Relaxed structures: C2/c LuNbO4(110) on F-43m BP(110)

2 cells of LuNbO4(110) on 4 of BP(110), with [1-10] along [1-10]; the film is strained by +1.7% and −4.5% in the plane and +1.6% along its normal. The learned potential PET-MAD placed the film on the substrate, for up to three pairs of terminations. DFT then relaxed up to 6 Å on each side of the interface, with the rest of the substrate held and the rest of the film rigid, and the same atoms of each slab alone.

The interface (56 B, 16 Lu, 16 Nb, 64 O and 56 P atoms), relaxed in r2SCAN+rVV10:
208
Lattice="-6.4021 0 0 -3.201 -9.0539 0 0 0 56" pbc="T T F"
P -6.402 -7.967 7.398
P -3.201 -7.967 7.398
P -6.402 -3.44 7.398
P -3.201 -3.44 7.398
B -8.002 -7.024 7.869
B -4.801 -7.024 7.869
B -4.801 -2.498 7.869
B -1.599 -2.498 7.869
B -6.402 -9.05 9.116
B -3.201 -9.05 9.116
P -8.002 -5.627 9.139
P -4.801 -5.627 9.139
B -6.402 -4.523 9.116
B -3.201 -4.523 9.116
P -4.801 -1.1 9.139
P -1.6 -1.1 9.139
P -6.401 -7.926 10.737
P -3.2 -7.926 10.737
B -8.002 -6.792 10.75
B -4.801 -6.792 10.75
P -6.401 -3.399 10.737
P -3.2 -3.399 10.737
B -4.801 -2.265 10.75
B -1.599 -2.265 10.75
P -8.003 -5.659 12.343
P -4.802 -5.659 12.343
B -6.402 -4.527 12.343
B -3.201 -4.527 12.343
P -4.802 -1.132 12.343
P -1.601 -1.132 12.343
B -3.201 0 12.343
B 0 0 12.343
P -6.402 -7.922 13.943
P -3.201 -7.922 13.943
B -8.003 -6.79 13.943
B -4.802 -6.79 13.943
P -6.402 -3.395 13.943
P -3.201 -3.395 13.943
B -4.802 -2.264 13.943
B -1.601 -2.264 13.943
P -8.003 -5.659 15.544
P -4.802 -5.659 15.544
B -6.402 -4.527 15.544
B -3.201 -4.527 15.544
P -4.802 -1.132 15.544
P -1.601 -1.132 15.544
B -3.201 0 15.544
B 0 0 15.544
P -6.402 -7.922 17.145
P -3.201 -7.922 17.145
B -8.003 -6.79 17.145
B -4.802 -6.79 17.145
P -6.402 -3.395 17.145
P -3.201 -3.395 17.145
B -4.802 -2.264 17.145
B -1.601 -2.264 17.145
P -8.003 -5.659 18.745
P -4.802 -5.659 18.745
B -6.402 -4.527 18.745
B -3.201 -4.527 18.745
P -4.802 -1.132 18.745
P -1.601 -1.132 18.745
B -3.201 0 18.745
B 0 0 18.745
P -6.402 -7.922 20.346
P -3.201 -7.922 20.346
B -8.003 -6.79 20.346
B -4.802 -6.79 20.346
P -6.402 -3.395 20.346
P -3.201 -3.395 20.346
B -4.802 -2.264 20.346
B -1.601 -2.264 20.346
P -8.003 -5.659 21.946
P -4.802 -5.659 21.946
B -6.402 -4.527 21.946
B -3.201 -4.527 21.946
P -4.802 -1.132 21.946
P -1.601 -1.132 21.946
B -3.201 0 21.946
B 0 0 21.946
P -6.406 -7.917 23.543
B -8.007 -6.789 23.543
B -4.802 -6.791 23.543
P -6.404 -3.396 23.548
P -3.203 -3.388 23.543
B -4.806 -2.258 23.548
P -3.203 -7.923 23.574
B -1.6 -2.259 23.551
P -4.796 -5.671 25.149
B -6.408 -4.543 25.143
B -3.201 -4.538 25.126
P -4.814 -1.121 25.149
B -3.207 -0.002 25.133
B -3.207 -9.048 25.206
P -8.011 -5.677 25.152
P -1.603 -1.117 25.152
P -6.404 -7.893 26.749
B -8.022 -6.82 26.747
B -4.776 -6.829 26.734
P -6.425 -3.337 26.737
P -3.212 -3.337 26.709
B -4.812 -2.244 26.738
B -1.623 -2.236 26.744
P -3.192 -7.968 26.89
B -6.469 -4.732 27.994
B -3.199 -4.729 27.958
B -3.188 -0.239 28.016
P -4.829 -5.642 28.344
P -8.04 -5.715 28.415
P -4.746 -1.231 28.443
P -1.612 -1.209 28.459
B -6.395 -0.056 28.626
O -3.287 -8.557 30.008
O -1.74 -3.98 30.531
Lu -3.006 -2.176 30.813
Lu -4.556 -6.626 30.914
O -6.716 -6.836 31.158
O -5.256 -2.306 31.266
O -3.881 -0.264 31.34
O -5.424 -4.774 31.47
Nb -6.029 -0.676 31.627
Nb -7.585 -5.226 31.753
O -1.316 -1.4 31.98
O -2.881 -6.027 32.075
O -4.739 -7.807 32.627
O -3.203 -3.148 32.689
Nb -6.561 -8.269 32.853
Nb -4.961 -3.701 32.985
O -8.774 -8.822 33.229
O -7.169 -4.285 33.371
O -7.355 -6.827 33.799
O -5.804 -2.269 33.888
Lu -3.249 -6.912 34.117
Lu -1.656 -2.355 34.112
O -3.092 -0.57 34.107
O -4.658 -5.111 34.164
O -5.084 -7.364 35.308
O -3.485 -2.82 35.322
Lu -6.493 -5.535 35.362
Lu -4.881 -0.996 35.376
O -2.427 -5.681 35.765
O -0.837 -1.146 35.772
O -9.044 -8.146 36.061
O -7.444 -3.619 36.061
Nb -4.863 -8.688 36.566
Nb -3.262 -4.161 36.566
O -4.977 -4.778 36.882
O -3.376 -0.251 36.882
O -6.791 -6.547 37.292
O -5.19 -2.02 37.292
Nb -8.506 -7.155 37.609
Nb -6.906 -2.628 37.609
O -4.325 -7.7 38.115
O -2.725 -3.174 38.115
O -2.93 -5.65 38.429
O -1.33 -1.123 38.429
Lu -5.28 -5.806 38.826
Lu -3.679 -1.279 38.826
O -8.289 -8.477 38.878
O -6.688 -3.95 38.878
O -7.099 -6.266 40.008
O -5.499 -1.739 40.008
Lu -3.704 -8.937 40.065
Lu -2.103 -4.41 40.065
O -4.453 -4.565 40.467
O -2.853 -0.038 40.467
O -4.657 -7.042 40.776
O -3.057 -2.515 40.776
Nb -6.878 -7.584 41.281
Nb -5.277 -3.057 41.281
O -8.592 -8.201 41.598
O -6.991 -3.674 41.598
O -2.404 -5.443 42.008
O -0.803 -0.916 42.008
Nb -4.119 -6.051 42.324
Nb -2.518 -1.524 42.324
O -6.34 -6.597 42.831
O -4.74 -2.07 42.831
O -4.945 -4.546 43.145
O -3.345 -0.019 43.145
Lu -7.283 -4.675 43.547
Lu -5.683 -0.148 43.547
O -3.904 -7.397 43.554
O -2.303 -2.87 43.554
Lu -5.725 -7.845 44.804
O -2.679 -5.137 44.787
Lu -4.125 -3.318 44.804
O -1.079 -0.61 44.787
O -8.012 -7.958 45.151
O -6.411 -3.431 45.151
O -6.612 -5.946 45.685
O -5.011 -1.419 45.685
Nb -2.335 -6.448 46.05
Nb -0.734 -1.921 46.05
O -4.13 -7.012 46.213
O -2.529 -2.485 46.213
O -6.065 -8.715 46.887
O -4.465 -4.188 46.887
Nb -6.163 -4.943 47.292
Nb -4.562 -0.416 47.292
O -1.919 -5.368 47.561
O -0.319 -0.841 47.561
O -8.584 -7.863 47.897
O -6.983 -3.336 47.897
Lu -4.41 -7.946 48.004
Lu -2.809 -3.419 48.004
O -5.548 -6.126 48.563
O -3.948 -1.599 48.563

The strained slab of C2/c LuNbO4(110) alone (16 Lu, 16 Nb and 64 O atoms), relaxed in r2SCAN+rVV10:
96
Lattice="-6.4021 0 0 -3.201 -9.0539 0 0 0 32" pbc="T T F"
O -3.439 -8.552 6.966
O -1.838 -4.025 6.966
Lu -4.597 -6.739 7.504
Lu -2.997 -2.212 7.504
O -6.805 -6.832 7.615
O -5.205 -2.305 7.615
O -5.479 -4.8 7.942
O -3.878 -0.273 7.942
Nb -7.641 -5.221 8.23
Nb -6.04 -0.694 8.23
O -2.946 -5.984 8.603
O -1.345 -1.457 8.603
O -4.86 -7.676 9.278
O -3.259 -3.148 9.278
Nb -6.661 -8.238 9.448
Nb -5.061 -3.712 9.448
O -8.788 -8.739 9.827
O -7.187 -4.212 9.827
O -7.4 -6.713 10.319
O -5.799 -2.186 10.319
Lu -3.279 -6.852 10.675
O -4.712 -5.041 10.698
Lu -1.678 -2.326 10.675
O -3.111 -0.514 10.698
O -5.103 -7.296 11.899
Lu -6.516 -5.497 11.924
O -3.503 -2.769 11.899
Lu -4.915 -0.97 11.924
O -2.446 -5.636 12.317
O -0.845 -1.109 12.317
O -9.063 -8.106 12.618
O -7.463 -3.579 12.618
Nb -4.882 -8.648 13.123
Nb -3.281 -4.121 13.123
O -4.995 -4.738 13.44
O -3.395 -0.211 13.44
O -6.81 -6.507 13.85
O -5.209 -1.98 13.85
Nb -8.525 -7.115 14.166
Nb -6.925 -2.588 14.166
O -4.344 -7.661 14.673
O -2.744 -3.134 14.673
O -2.949 -5.61 14.986
O -1.349 -1.083 14.986
O -8.308 -8.438 15.436
Lu -5.299 -5.766 15.383
O -6.707 -3.91 15.436
Lu -3.698 -1.239 15.383
Lu -3.722 -8.897 16.623
O -7.118 -6.226 16.566
Lu -2.122 -4.37 16.623
O -5.518 -1.699 16.566
O -6.073 -9.053 17.025
O -4.472 -4.526 17.025
O -4.676 -7.003 17.334
O -3.075 -2.476 17.334
Nb -6.897 -7.544 17.839
Nb -5.296 -3.017 17.839
O -8.611 -8.161 18.155
O -7.01 -3.634 18.155
O -2.422 -5.404 18.565
O -0.822 -0.877 18.565
Nb -4.138 -6.011 18.882
Nb -2.537 -1.484 18.882
O -6.359 -6.557 19.389
O -4.759 -2.03 19.389
O -6.565 -9.034 19.702
O -4.964 -4.507 19.702
O -3.922 -7.357 20.111
Lu -7.302 -4.635 20.105
O -2.322 -2.83 20.111
Lu -5.701 -0.108 20.105
O -2.698 -5.097 21.344
O -1.098 -0.57 21.344
Lu -5.744 -7.805 21.362
Lu -4.144 -3.278 21.362
O -8.03 -7.918 21.708
O -6.43 -3.391 21.708
O -6.631 -5.906 22.242
O -5.03 -1.379 22.242
Nb -2.354 -6.409 22.608
Nb -0.753 -1.882 22.608
O -4.149 -6.972 22.771
O -2.548 -2.445 22.771
O -6.084 -8.675 23.445
O -4.484 -4.148 23.445
Nb -6.181 -4.904 23.849
Nb -4.581 -0.377 23.849
O -1.938 -5.328 24.118
O -0.338 -0.801 24.118
O -8.603 -7.823 24.455
O -7.002 -3.296 24.455
Lu -4.429 -7.906 24.562
Lu -2.828 -3.379 24.562
O -5.567 -6.087 25.121
O -3.967 -1.56 25.121
